Relaxed point defects in Ti2GaC (P63/mmc)

Each is one defect in a periodic cell, named by the atoms that it adds and removes. Nearby atoms may have rearranged, and its site needn't be the most stable one. Unless it was free, the lattice is the bulk crystal's, which may come from another functional.

Be in place of one C atom (BeC23Ga24Ti48), relaxed in r2SCAN:
96
Lattice="-9.2041 -5.314 0 9.2041 -5.314 0 0 0 13.3574" pbc="T T T"
C -4.599 -7.97 0.001
C -1.542 -7.952 0.001
C 1.547 -7.952 0.001
Be -9.201 -5.312 0.001
C -6.113 -5.313 0.001
C -3.065 -5.312 0.001
C 0.003 -5.312 0.001
C 3.071 -5.312 0.001
C 6.118 -5.313 0.001
C -4.6 -2.656 0.001
C -1.542 -2.673 0.001
C 1.547 -2.673 0.001
Ti -6.143 -7.078 1.141
Ti -3.075 -7.078 1.145
Ti 0.003 -7.095 1.141
Ti 3.079 -7.078 1.145
Ti -4.59 -4.422 1.145
Ti -1.532 -4.437 1.144
Ti 1.537 -4.438 1.145
Ti 4.595 -4.422 1.144
Ti -3.056 -1.764 1.14
Ti -1.625 -9.687 1.203
Ti -7.574 -4.373 1.203
Ti 0.002 -1.877 1.203
Ga 0.002 -8.849 3.349
Ga -7.662 -6.202 3.349
Ga -4.614 -6.193 3.34
Ga -1.529 -6.212 3.34
Ga 1.534 -6.214 3.34
Ga 4.619 -6.192 3.34
Ga -3.053 -3.531 3.34
Ga 3.06 -3.532 3.34
Ga -1.537 -0.887 3.349
Ga -3.098 -8.836 3.359
Ga 0.003 -3.579 3.359
Ga -6.101 -3.522 3.359
Ti -1.531 -9.741 5.53
Ti -6.134 -7.084 5.54
Ti -3.065 -7.082 5.536
Ti 0.002 -7.084 5.54
Ti 3.071 -7.082 5.536
Ti -7.668 -4.427 5.53
Ti -4.598 -4.428 5.536
Ti -1.533 -4.428 5.536
Ti 1.538 -4.428 5.536
Ti 4.603 -4.428 5.536
Ti -3.065 -1.77 5.54
Ti 0.003 -1.77 5.53
C -4.6 -7.97 6.68
C -1.531 -7.97 6.68
C 1.536 -7.97 6.679
C -9.201 -5.313 6.679
C -6.134 -5.313 6.679
C -3.065 -5.313 6.68
C 0.003 -5.313 6.68
C 3.071 -5.312 6.68
C 6.139 -5.313 6.68
C -4.6 -2.656 6.68
C -1.531 -2.655 6.68
C 1.536 -2.655 6.68
Ti -3.065 -8.855 7.82
Ti 0.002 -8.856 7.829
Ti -7.668 -6.198 7.829
Ti -4.598 -6.197 7.823
Ti -1.533 -6.197 7.823
Ti 1.538 -6.197 7.823
Ti 4.603 -6.197 7.823
Ti -6.134 -3.541 7.82
Ti -3.066 -3.543 7.823
Ti 0.003 -3.541 7.82
Ti 3.071 -3.543 7.823
Ti -1.531 -0.884 7.829
Ga -1.538 -9.737 10.01
Ga -6.098 -7.102 10
Ga -3.052 -7.094 10.019
Ga 3.059 -7.094 10.019
Ga 0.005 -7.045 10
Ga -7.664 -4.425 10.01
Ga -4.614 -4.432 10.019
Ga -1.531 -4.413 10.02
Ga 1.534 -4.411 10.019
Ga 4.617 -4.433 10.02
Ga -3.097 -1.788 10
Ga 0.003 -1.777 10.01
Ti -3.056 -8.861 12.219
Ti 0.002 -8.747 12.157
Ti -7.574 -6.252 12.157
Ti -4.59 -6.203 12.215
Ti -1.532 -6.188 12.215
Ti 1.537 -6.188 12.215
Ti 4.595 -6.203 12.215
Ti -6.143 -3.547 12.219
Ti -3.075 -3.547 12.215
Ti 0.003 -3.53 12.219
Ti 3.079 -3.547 12.215
Ti -1.624 -0.938 12.157
